Relaxed surfaces of Hf9N10H2 (P-1)

Miller indices refer to the conventional cell with roughly a = 5.5 Å, b = 5.5 Å, c = 8.4 Å, alpha = 102.6°, beta = 70.9°, gamma = 80.4°. A slab's termination, or an adsorbate's site, needn't be the most stable one. Unless it was free, the lattice is the bulk crystal's, which may come from another functional.

A (001) slab with H2 beyond the crystal's formula (H6Hf18N20), relaxed in r2SCAN:
44
Lattice="5.5246 0 0 -1.0165 5.4495 0 0 0 30.6746" pbc="T T F"
H 3.123 4.245 7.32
H 1.817 1.439 7.672
N 2.527 4.226 8.142
Hf 0.835 2.952 8.617
N 4.589 1.794 8.936
Hf 2.871 0.516 9.153
N -0.03 4.678 9.575
Hf 3.675 3.47 9.946
N 1.82 2.231 10.311
Hf 0.045 0.889 10.709
N 2.685 5.198 11.072
Hf 0.884 3.953 11.508
N 4.619 2.657 11.867
Hf 2.744 1.481 12.295
N 0.968 0.175 12.702
Hf 3.632 4.395 12.961
N 1.816 3.152 13.424
Hf -0.005 1.871 13.718
N 3.748 0.618 14.166
Hf 0.994 4.816 14.516
N 4.581 3.642 14.95
H 3.758 3.075 15.189
H 1.779 1.752 15.485
N 0.956 1.186 15.725
Hf 4.543 0.011 16.158
N 1.789 4.209 16.508
Hf 0.018 2.956 16.956
N 3.722 1.676 17.251
Hf 1.906 0.433 17.714
N 4.569 4.653 17.972
Hf 2.793 3.347 18.379
N 0.918 2.17 18.808
Hf 4.653 0.875 19.167
N 1.836 5.079 19.603
Hf -0.032 3.939 19.966
N 3.717 2.597 20.363
Hf 1.862 1.358 20.729
N 0.043 0.15 21.099
Hf 2.667 4.311 21.522
N 0.948 3.033 21.738
Hf 4.702 1.876 22.057
N 3.01 0.602 22.533
H 3.721 3.389 23.002
H 2.414 0.583 23.355

A (001) slab with N2H4 beyond the crystal's formula (H12Hf36N42), relaxed in r2SCAN:
90
Lattice="5.5246 0 0 -2.0329 10.8989 0 0 0 31.1215" pbc="T T F"
H 1.679 0.974 6.719
H 3.063 4.211 7.548
H 2.095 9.562 7.534
N 1.777 1.426 7.62
H 0.782 6.893 7.897
N 2.522 4.275 8.404
N 1.516 9.641 8.365
Hf 0.864 2.882 8.706
Hf -0.208 8.388 8.854
Hf 2.831 0.547 9.166
N 4.564 1.822 9.206
N 3.551 7.258 9.171
Hf 1.838 5.982 9.387
N -0.047 4.678 9.815
N -1.039 10.129 9.82
Hf 3.685 3.49 10.156
Hf 2.637 8.932 10.192
N 1.804 2.227 10.464
N 0.788 7.686 10.543
Hf 0.025 0.906 10.942
Hf -0.991 6.369 10.964
N 2.679 5.193 11.286
N 1.662 10.657 11.29
Hf 0.869 3.966 11.724
Hf -0.13 9.418 11.739
N 4.62 2.665 12.074
N 3.591 8.126 12.1
Hf 2.755 1.467 12.507
Hf 1.721 6.927 12.521
N 0.958 0.177 12.912
N -0.053 5.62 12.928
Hf 3.626 4.391 13.177
Hf 2.619 9.831 13.21
N 1.807 3.15 13.635
N 0.798 8.609 13.653
Hf -0.008 1.873 13.934
Hf -1.023 7.324 13.942
N 3.75 0.625 14.386
N 2.727 6.066 14.399
Hf 0.993 4.824 14.733
Hf -0.027 10.282 14.742
N 4.586 3.649 15.17
N 3.56 9.083 15.183
H 3.771 3.071 15.411
H 2.747 8.507 15.432
H 1.774 1.77 15.69
H 0.75 7.206 15.711
N 0.96 1.194 15.939
N -0.065 6.628 15.952
Hf 3.528 5.453 16.388
Hf 2.515 10.894 16.379
N 1.793 4.211 16.722
N 0.771 9.652 16.736
Hf 0.019 2.953 17.179
Hf -0.995 8.404 17.188
N 3.723 1.669 17.468
N 2.714 7.128 17.486
Hf 1.902 0.447 17.912
Hf 0.895 5.886 17.944
N 4.574 4.657 18.194
N 3.563 10.1 18.21
Hf 2.8 3.35 18.601
Hf 1.766 8.81 18.615
N 0.93 2.151 19.021
N -0.099 7.612 19.047
Hf 4.65 0.859 19.383
Hf 3.652 6.311 19.398
N 1.842 5.084 19.836
N 0.826 10.519 19.832
Hf -0.013 3.908 20.157
Hf -1.029 9.371 20.18
N 3.733 2.591 20.578
N 2.717 8.05 20.657
Hf 1.883 1.345 20.929
Hf 0.836 6.787 20.966
N 0.035 0.148 21.301
N -0.957 5.599 21.307
Hf 2.683 4.295 21.735
N -0.043 8.455 21.916
N 0.97 3.019 21.951
Hf 1.689 9.73 21.955
Hf 4.729 1.889 22.267
Hf 3.657 7.396 22.416
N 1.999 6.002 22.717
N 3.005 0.636 22.757
H 3.739 3.384 23.224
N 2.744 8.851 23.502
H 2.426 0.715 23.588
H 1.458 6.066 23.573
H 2.841 9.303 24.402

A (001) slab with N2H2 beyond the crystal's formula (H6Hf18N22), relaxed in r2SCAN:
46
Lattice="5.5246 0 0 -1.0165 5.4495 0 0 0 31.1215" pbc="T T F"
H 1.683 0.973 6.726
H 3.044 4.069 7.54
N 1.755 1.434 7.624
N 2.535 4.246 8.4
Hf 0.836 2.871 8.721
Hf 2.81 0.559 9.18
N 4.543 1.839 9.217
N -0.042 4.68 9.834
Hf 3.666 3.503 10.173
N 1.792 2.229 10.476
Hf 0.008 0.936 10.97
N 2.676 5.202 11.287
Hf 0.869 3.984 11.729
N 4.611 2.683 12.082
Hf 2.747 1.466 12.515
N 0.951 0.175 12.91
Hf 3.635 4.374 13.206
N 1.805 3.159 13.639
Hf -0.01 1.87 13.94
N 3.746 0.625 14.392
Hf 0.992 4.84 14.734
N 4.578 3.639 15.179
H 3.768 3.058 15.428
H 1.769 1.77 15.693
N 0.959 1.189 15.942
Hf 3.529 5.437 16.387
N 1.791 4.203 16.729
Hf 0.023 2.957 17.182
N 3.732 1.668 17.483
Hf 1.902 0.453 17.916
N 4.587 4.653 18.211
Hf 2.79 3.362 18.606
N 0.927 2.145 19.04
Hf 4.668 0.844 19.393
N 1.845 5.075 19.835
Hf 0.004 3.892 20.152
N 3.745 2.599 20.645
Hf 1.871 1.325 20.948
N 0.055 0.148 21.287
N 0.995 2.989 21.904
Hf 2.727 4.269 21.942
Hf 4.701 1.957 22.401
N 3.002 0.582 22.722
N 3.782 3.394 23.497
H 2.493 0.759 23.581
H 3.854 3.855 24.395

A (001) slab with N2H2 beyond the crystal's formula (H10Hf36N42), relaxed in r2SCAN:
88
Lattice="5.5246 0 0 -2.0329 10.8989 0 0 0 31.1215" pbc="T T F"
H 1.577 0.945 6.724
H 3.044 4.203 7.54
N 1.753 1.435 7.593
H 0.749 6.833 7.905
N 2.527 4.274 8.41
N 1.455 9.637 8.448
Hf 0.862 2.874 8.703
Hf -0.161 8.407 8.796
Hf 2.845 0.529 9.092
N 4.564 1.836 9.208
N 3.541 7.278 9.215
Hf 1.823 5.964 9.391
N -0.047 4.688 9.817
N -1.064 10.126 9.838
Hf 2.606 8.977 10.027
Hf 3.682 3.487 10.161
N 1.805 2.213 10.466
N 0.786 7.697 10.531
Hf 0.022 0.929 10.954
Hf -1.003 6.38 10.96
N 2.678 5.193 11.291
N 1.684 10.638 11.31
Hf 0.862 3.983 11.73
Hf -0.151 9.424 11.747
N 4.618 2.668 12.077
N 3.577 8.141 12.092
Hf 2.743 1.475 12.513
Hf 1.733 6.921 12.526
N 0.954 0.175 12.899
N -0.061 5.637 12.922
Hf 3.63 4.388 13.179
Hf 2.627 9.828 13.211
N 1.81 3.156 13.637
N 0.795 8.611 13.642
Hf -0.002 1.866 13.935
Hf -1.011 7.308 13.961
N 3.746 0.624 14.377
N 2.732 6.074 14.393
Hf 0.998 4.826 14.739
Hf -0.026 10.292 14.733
N 4.574 3.645 15.169
N 3.564 9.083 15.173
H 3.752 3.07 15.389
H 2.751 8.506 15.424
H 1.77 1.771 15.698
H 0.769 7.207 15.732
N 0.957 1.194 15.948
N -0.053 6.632 15.953
Hf 3.523 5.451 16.383
Hf 2.514 10.884 16.388
N 1.789 4.203 16.728
N 0.775 9.653 16.744
Hf 0.007 2.969 17.16
Hf -1.002 8.411 17.186
N 3.726 1.666 17.479
N 2.711 7.121 17.484
Hf 1.894 0.449 17.91
Hf 0.891 5.889 17.943
N 4.582 4.64 18.199
N 3.567 10.103 18.223
Hf 2.788 3.357 18.596
Hf 1.777 8.802 18.608
N 0.944 2.136 19.029
N -0.097 7.61 19.044
Hf 4.671 0.853 19.374
Hf 3.659 6.295 19.392
N 1.842 5.084 19.831
N 0.804 10.538 19.811
Hf -0.001 3.897 20.161
Hf -1.026 9.348 20.167
N 3.735 2.58 20.591
N 2.716 8.064 20.655
Hf 0.839 6.79 20.961
Hf 1.915 1.3 21.094
N 0.06 0.151 21.284
N -0.957 5.589 21.304
Hf 2.698 4.314 21.731
N 0.98 2.999 21.907
N -0.043 8.441 21.913
Hf 1.676 9.748 22.03
Hf 4.682 1.87 22.326
Hf 3.659 7.403 22.419
N 3.066 0.64 22.674
N 1.994 6.004 22.712
H 3.772 3.444 23.217
N 2.768 8.843 23.529
H 1.476 6.074 23.582
H 2.943 9.332 24.398

A (001) slab with N2H2 beyond the crystal's formula (H10Hf36N42), relaxed in r2SCAN:
88
Lattice="5.5435 0 0 2.026 10.862 0 0 0 31.1215" pbc="T T F"
H 1.591 3.786 6.796
H 4.445 1.686 7.531
N 2.068 3.434 7.618
H 3.08 8.861 7.89
N 4.698 2.149 8.398
N 5.713 7.652 8.484
Hf 3.663 4.065 8.702
Hf 4.785 9.459 8.811
N 1.977 0.595 9.21
Hf 1.033 2.544 9.162
N 2.983 6.048 9.209
Hf 1.967 7.95 9.322
N 5.612 4.599 9.829
N 6.648 10.052 9.818
Hf 4.809 6.611 10.044
Hf 3.762 1.192 10.176
N 2.858 3.246 10.466
N 3.886 8.676 10.535
Hf 1.92 5.227 10.961
Hf 2.925 10.678 10.963
N 5.624 1.841 11.285
N 6.64 7.261 11.296
Hf 4.763 3.84 11.723
Hf 5.779 9.29 11.759
N 2.791 0.408 12.089
N 3.824 5.847 12.077
Hf 1.951 2.461 12.51
Hf 2.984 7.891 12.528
N 1.009 4.455 12.904
N 2.038 9.889 12.918
Hf 4.649 1.049 13.207
Hf 5.67 6.482 13.188
N 3.782 3.076 13.639
N 4.797 8.495 13.649
Hf 2.837 5.084 13.949
Hf 3.864 10.524 13.943
N 0.936 1.636 14.388
N 1.953 7.059 14.386
Hf 5.582 3.568 14.729
Hf 6.597 8.998 14.736
N 3.752 0.264 15.178
N 4.764 5.692 15.164
H 3.33 1.167 15.427
H 4.354 6.605 15.397
H 2.415 3.36 15.724
H 3.44 8.798 15.694
N 3.018 9.7 15.944
N 2.005 4.273 15.957
Hf 5.716 0.967 16.385
Hf 6.731 6.396 16.393
N 4.817 2.906 16.735
N 5.833 8.328 16.734
Hf 3.932 4.88 17.173
Hf 4.931 10.302 17.179
N 1.972 1.469 17.472
N 2.987 6.888 17.483
Hf 1.099 3.482 17.933
Hf 2.12 8.915 17.915
N 4.731 0.076 18.204
N 5.761 5.509 18.217
Hf 3.786 2.073 18.593
Hf 4.819 7.503 18.612
N 2.945 4.118 19.045
N 3.979 9.557 19.033
Hf 0.99 0.674 19.363
Hf 2.006 6.124 19.398
N 5.673 2.703 19.825
N 6.689 8.124 19.836
Hf 4.849 4.738 20.16
Hf 5.87 10.149 20.159
N 2.883 1.289 20.587
N 3.911 6.718 20.655
Hf 3.008 8.772 20.946
Hf 1.961 3.353 21.077
N 1.157 5.365 21.292
N 2.148 10.774 21.303
Hf 4.803 2.014 21.799
N 3.787 3.917 21.912
N 4.792 9.369 21.912
Hf 5.737 7.42 21.959
Hf 1.984 0.506 22.311
Hf 3.107 5.899 22.419
N 1.057 2.312 22.638
N 2.072 7.816 22.724
H 3.689 1.103 23.232
N 4.702 6.53 23.504
H 2.325 8.279 23.591
H 5.178 6.178 24.326

A (001) slab with Hf7N12H4 beyond the crystal's formula (H10Hf34N42), relaxed in r2SCAN:
86
Lattice="5.5435 0 0 2.026 10.862 0 0 0 31.1215" pbc="T T F"
H 1.602 4.057 6.878
H 4.48 1.791 7.477
H 5.47 7.625 7.484
N 2.09 3.557 7.613
N 4.712 2.214 8.372
N 5.861 7.524 8.412
Hf 3.695 4.137 8.725
Hf 1.061 2.645 9.135
N 3.016 6.114 9.212
N 1.947 0.79 9.259
Hf 1.955 8.032 9.477
N 5.621 4.648 9.868
Hf 3.805 1.081 9.999
Hf 4.794 6.752 10.007
N 6.806 10.068 9.958
N 2.894 3.297 10.478
N 3.851 8.644 10.67
Hf 3.088 10.684 10.801
Hf 1.936 5.279 10.974
N 5.587 1.832 11.313
N 6.636 7.301 11.271
Hf 4.773 3.881 11.706
Hf 5.762 9.302 11.726
N 2.836 0.434 12.05
N 3.823 5.865 12.101
Hf 1.97 2.467 12.514
Hf 2.969 7.888 12.587
N 1.016 4.454 12.885
N 2.047 9.909 12.891
Hf 4.664 1.061 13.199
Hf 5.69 6.503 13.19
N 3.801 3.078 13.596
N 4.814 8.525 13.652
Hf 2.83 5.082 13.96
Hf 3.869 10.529 13.966
N 0.969 1.653 14.361
N 1.965 7.057 14.429
Hf 5.584 3.571 14.725
Hf 6.587 8.99 14.79
N 3.779 0.267 15.169
N 4.768 5.698 15.169
H 3.358 1.174 15.405
H 4.354 6.613 15.379
H 2.415 3.351 15.742
H 3.411 8.79 15.717
N 2.001 4.267 15.952
N 2.99 9.697 15.952
Hf 0.182 0.974 16.332
Hf 6.729 6.393 16.397
N 4.805 2.907 16.692
N 5.801 8.311 16.76
Hf 3.939 4.882 17.162
Hf 4.926 10.297 17.156
N 1.955 1.44 17.47
N 2.968 6.886 17.526
Hf 1.079 3.461 17.931
Hf 2.105 8.903 17.923
N 4.723 0.055 18.231
N 5.754 5.51 18.237
Hf 3.8 2.076 18.534
Hf 4.8 7.497 18.607
N 2.947 4.1 19.021
N 3.933 9.53 19.071
Hf 1.007 0.662 19.396
Hf 1.997 6.083 19.415
N 6.726 8.132 19.808
N 5.677 2.663 19.85
Hf 4.833 4.685 20.147
Hf 5.707 10.142 20.321
N 2.918 1.321 20.452
N 3.875 6.667 20.644
Hf 1.976 3.213 21.115
Hf 2.964 8.883 21.122
N 7.533 10.758 21.163
N 1.149 5.316 21.254
Hf 4.814 1.933 21.645
N 3.753 3.85 21.909
N 4.822 9.175 21.862
Hf 5.708 7.319 21.987
Hf 3.074 5.828 22.397
N 0.909 2.441 22.71
N 2.058 7.751 22.749
N 4.679 6.407 23.508
H 1.3 2.339 23.637
H 2.29 8.174 23.644
H 5.167 5.907 24.244
